Relaxed structures: Fm-3m HfO2(111) on P63mc ZnO(0001)B

3 cells of HfO2(111) on 4 of ZnO(0001)B, with [11-2] along [11-20]; the film is strained by +4.8% and +4.8% in the plane and −4.9% along its normal. The learned potential PET-MAD placed the film on the substrate, for up to three pairs of terminations. DFT then relaxed up to 6 Å on each side of the interface, with the rest of the substrate held and the rest of the film rigid, and the same atoms of each slab alone.

The interface (21 Hf, 78 O and 36 Zn atoms), relaxed in r2SCAN+rVV10:
135
Lattice="6.4641 0 0 3.232 5.5981 0 0 0 56" pbc="T T F"
O 6.467 0.006 7.073
Zn 1.461 0.849 8.1
Zn 5.008 0.848 8.098
Zn 3.236 3.92 8.096
O 3.234 1.876 8.532
Zn 6.466 3.741 8.735
O 6.464 1.903 8.992
O 4.874 4.66 8.997
O 8.056 4.659 8.995
Zn 3.234 1.869 10.611
Zn 6.466 1.839 10.941
Zn 4.822 4.685 10.946
Zn 8.108 4.684 10.943
O 1.668 0.968 11.477
O 4.8 0.967 11.476
O 3.234 3.676 11.476
O 6.465 3.735 11.513
Zn 1.616 0.933 13.456
Zn 4.848 0.933 13.456
Zn 3.232 3.732 13.456
Zn 6.464 3.732 13.456
O 3.232 1.866 14.082
O 6.464 1.866 14.082
O 4.848 4.665 14.082
O 8.08 4.665 14.082
Zn 3.232 1.866 16.057
Zn 6.464 1.866 16.057
Zn 4.848 4.665 16.057
Zn 8.08 4.665 16.057
O 1.616 0.933 16.683
O 4.848 0.933 16.683
O 3.232 3.732 16.683
O 6.464 3.732 16.683
Zn 1.616 0.933 18.658
Zn 4.848 0.933 18.658
Zn 3.232 3.732 18.658
Zn 6.464 3.732 18.658
O 3.232 1.866 19.284
O 6.464 1.866 19.284
O 4.848 4.665 19.284
O 8.08 4.665 19.284
Zn 3.232 1.866 21.259
Zn 6.464 1.866 21.259
Zn 4.848 4.665 21.259
Zn 8.08 4.665 21.259
O 1.616 0.933 21.884
O 4.848 0.933 21.884
O 3.232 3.732 21.884
O 6.464 3.732 21.884
Zn 1.616 0.933 23.86
Zn 4.848 0.933 23.86
Zn 3.232 3.732 23.86
Zn 6.464 3.732 23.86
O 3.232 1.866 24.485
O 6.464 1.866 24.485
O 4.848 4.665 24.485
O 8.08 4.665 24.485
Zn 6.546 1.912 26.436
Zn 8.06 4.681 26.438
Zn 3.232 1.836 26.458
Zn 4.778 4.629 26.46
O 4.914 0.961 27.008
O 1.624 0.892 27.096
O 3.156 3.698 27.126
O 6.442 3.77 27.104
Zn 5.127 1.092 28.914
Zn 1.708 0.806 29.085
Zn 3.013 3.593 29.09
Zn 6.432 3.886 29.063
O 3.38 1.7 29.594
O 6.724 2.023 29.654
O 4.647 4.521 29.668
O 7.996 4.901 29.825
Hf 3.966 0.624 31.507
O 1.91 0.678 31.584
O 4.954 2.418 31.649
Hf 7.062 2.263 31.811
Hf 4.228 4.346 31.809
O 6.447 4.294 32.228
O 6.03 0.309 32.267
O 2.54 3.094 32.288
O 3.887 0.724 33.63
O 7.097 2.347 33.865
O 4.181 4.328 33.86
Hf 5.992 0.664 34.426
Hf 2.882 2.519 34.366
Hf 6.182 4.508 34.408
O 8.273 4.386 34.998
O 1.913 0.645 35.09
O 4.952 2.36 35.104
O 6.119 0.625 36.526
O 2.887 2.491 36.526
O 6.119 4.357 36.526
Hf 1.811 0.626 37.171
Hf 5.044 2.492 37.171
Hf 8.276 4.358 37.171
O 3.965 0.624 37.817
O 7.197 2.49 37.817
O 3.965 4.356 37.817
O 1.81 0.625 39.292
O 5.042 2.491 39.292
O 8.274 4.357 39.292
Hf 3.966 0.626 39.937
Hf 7.198 2.492 39.937
Hf 3.966 4.358 39.937
O 6.12 0.624 40.583
O 2.888 2.49 40.583
O 6.12 4.356 40.583
O 3.965 0.625 42.058
O 7.197 2.491 42.058
O 3.965 4.357 42.058
Hf 6.121 0.626 42.703
Hf 2.889 2.492 42.703
Hf 6.121 4.358 42.703
O 1.81 0.624 43.348
O 5.042 2.49 43.348
O 8.274 4.356 43.348
O 6.12 0.622 44.839
O 2.888 2.488 44.839
O 6.12 4.354 44.839
Hf 1.802 0.625 45.487
Hf 5.034 2.49 45.487
Hf 8.266 4.357 45.487
O 3.966 0.622 46.155
O 7.198 2.488 46.155
O 3.967 4.354 46.155
O 1.811 0.623 47.559
O 5.043 2.489 47.559
O 8.275 4.355 47.559
Hf 3.961 0.615 48.219
Hf 7.193 2.481 48.219
Hf 3.961 4.348 48.219
O 6.122 0.625 48.917
O 2.89 2.491 48.917
O 6.122 4.358 48.917

The strained slab of Fm-3m HfO2(111) alone (21 Hf and 42 O atoms), relaxed in r2SCAN+rVV10:
63
Lattice="6.4641 0 0 3.232 5.5981 0 0 0 32" pbc="T T F"
O 7.625 4.337 6.796
O 1.844 0.675 7.354
O 5.063 2.416 7.351
Hf 3.989 0.473 7.786
Hf 7.216 2.595 7.798
Hf 4.199 4.346 8.096
O 5.96 0.186 8.512
O 2.729 2.93 8.532
O 6.179 4.33 8.741
O 3.942 0.838 9.866
O 7.196 2.22 9.86
O 4.024 4.379 10.142
Hf 5.981 0.644 10.585
Hf 2.765 2.477 10.596
Hf 6.038 4.393 10.795
O 5.13 2.499 11.348
O 8.17 4.349 11.252
O 1.921 0.63 11.373
O 6.116 0.627 12.817
O 2.884 2.493 12.817
O 6.116 4.359 12.817
Hf 1.808 0.628 13.462
Hf 5.04 2.494 13.462
Hf 8.273 4.361 13.462
O 3.962 0.627 14.108
O 7.194 2.493 14.108
O 3.962 4.359 14.108
O 1.807 0.627 15.583
O 5.039 2.493 15.583
O 8.271 4.359 15.583
Hf 3.963 0.628 16.228
Hf 7.195 2.494 16.228
Hf 3.963 4.361 16.228
O 6.117 0.627 16.873
O 2.885 2.493 16.873
O 6.117 4.359 16.873
O 3.962 0.627 18.349
O 7.194 2.493 18.349
O 3.962 4.359 18.349
Hf 6.118 0.628 18.994
Hf 2.886 2.494 18.994
Hf 6.118 4.361 18.994
O 1.807 0.627 19.639
O 5.039 2.493 19.639
O 8.271 4.359 19.639
O 6.117 0.625 21.13
O 2.885 2.491 21.13
O 6.117 4.357 21.13
Hf 1.799 0.627 21.778
Hf 5.031 2.493 21.778
Hf 8.263 4.359 21.778
O 3.963 0.625 22.446
O 7.195 2.49 22.446
O 3.963 4.357 22.446
O 1.808 0.626 23.85
O 5.04 2.492 23.85
O 8.272 4.358 23.85
Hf 3.958 0.618 24.51
Hf 7.19 2.484 24.51
Hf 3.958 4.35 24.51
O 6.119 0.628 25.209
O 2.887 2.494 25.209
O 6.119 4.36 25.209

The interface (21 Hf, 78 O and 36 Zn atoms), relaxed in r2SCAN+rVV10:
135
Lattice="6.4641 0 0 3.232 5.5981 0 0 0 56" pbc="T T F"
Zn 3.262 1.895 6.955
Zn 6.437 1.898 6.96
Zn 4.85 4.635 6.959
O 1.617 0.942 7.214
O 4.85 0.963 7.227
O 3.241 3.739 7.227
O 6.46 3.741 7.231
Zn 4.848 0.887 9.162
Zn 3.189 3.76 9.165
Zn 6.507 3.761 9.168
Zn 1.617 0.937 9.299
O 3.239 1.874 9.841
O 6.459 1.873 9.841
O 4.848 4.663 9.842
O 8.081 4.67 9.88
Zn 3.232 1.866 11.816
Zn 6.464 1.866 11.816
Zn 4.848 4.665 11.816
Zn 8.08 4.665 11.816
O 1.616 0.933 12.442
O 4.848 0.933 12.442
O 3.232 3.732 12.442
O 6.464 3.732 12.442
Zn 1.616 0.933 14.417
Zn 4.848 0.933 14.417
Zn 3.232 3.732 14.417
Zn 6.464 3.732 14.417
O 3.232 1.866 15.042
O 6.464 1.866 15.042
O 4.848 4.665 15.042
O 8.08 4.665 15.042
Zn 3.232 1.866 17.018
Zn 6.464 1.866 17.018
Zn 4.848 4.665 17.018
Zn 8.08 4.665 17.018
O 1.616 0.933 17.643
O 4.848 0.933 17.643
O 3.232 3.732 17.643
O 6.464 3.732 17.643
Zn 1.616 0.933 19.619
Zn 4.848 0.933 19.619
Zn 3.232 3.732 19.619
Zn 6.464 3.732 19.619
O 3.232 1.866 20.244
O 6.464 1.866 20.244
O 4.848 4.665 20.244
O 8.08 4.665 20.244
Zn 3.232 1.866 22.22
Zn 6.464 1.866 22.22
Zn 4.848 4.665 22.22
Zn 8.08 4.665 22.22
O 1.616 0.933 22.845
O 4.848 0.933 22.845
O 3.232 3.732 22.845
O 6.464 3.732 22.845
Zn 1.639 0.927 24.822
Zn 4.809 0.946 24.823
Zn 3.221 3.669 24.831
Zn 6.443 3.703 24.776
O 6.462 1.844 25.422
O 4.837 4.644 25.402
O 8.062 4.653 25.359
O 3.218 1.835 25.607
Zn 4.913 4.558 27.346
Zn 7.92 4.58 27.28
Zn 6.474 1.949 27.367
Zn 3.19 1.827 27.675
O 3.168 3.782 27.991
O 4.907 0.861 28.104
O 6.442 3.705 28.075
O 1.519 0.823 28.191
Zn 9.592 5.516 28.992
O 3.48 5.074 30.782
O 3.142 1.846 31.009
O 6.332 3.874 31.239
Hf 2.103 0.105 31.456
Hf 8.499 3.703 31.701
Hf 5.18 2.113 31.836
O 7.31 1.728 32.183
O 4.671 0.126 32.335
O 4.008 3.573 32.586
O 2.209 0.064 33.54
O 8.201 3.631 33.721
O 5.454 1.991 33.915
Hf 1.103 1.719 34.327
Hf 7.499 5.574 34.41
Hf 4.372 3.74 34.554
O 3.211 5.521 35.026
O 3.176 1.885 35.07
O 6.289 4.004 35.196
O 4.25 0.024 36.593
O 7.482 1.89 36.593
O 4.25 3.756 36.593
Hf 6.406 0.025 37.238
Hf 3.174 1.891 37.238
Hf 6.406 3.757 37.238
O 2.096 0.023 37.883
O 5.328 1.889 37.883
O 8.56 3.755 37.883
O 6.405 0.024 39.359
O 3.173 1.89 39.359
O 6.405 3.756 39.359
Hf 2.097 0.025 40.004
Hf 5.329 1.891 40.004
Hf 8.561 3.757 40.004
O 4.25 0.023 40.649
O 7.482 1.889 40.649
O 4.25 3.755 40.649
O 2.095 0.024 42.125
O 5.327 1.89 42.125
O 8.559 3.756 42.125
Hf 4.252 0.025 42.77
Hf 7.484 1.891 42.77
Hf 4.252 3.757 42.77
O 6.405 0.023 43.415
O 3.173 1.889 43.415
O 6.405 3.755 43.415
O 4.251 0.022 44.905
O 7.483 1.888 44.905
O 4.251 3.754 44.905
Hf 6.397 0.024 45.553
Hf 3.164 1.89 45.553
Hf 6.397 3.756 45.553
O 2.097 0.021 46.222
O 5.329 1.887 46.222
O 8.561 3.753 46.222
O 6.406 0.022 47.625
O 3.174 1.888 47.625
O 6.406 3.755 47.625
Hf 2.092 0.015 48.285
Hf 5.324 1.881 48.285
Hf 8.556 3.747 48.285
O 4.253 0.025 48.984
O 7.485 1.891 48.984
O 4.253 3.757 48.984
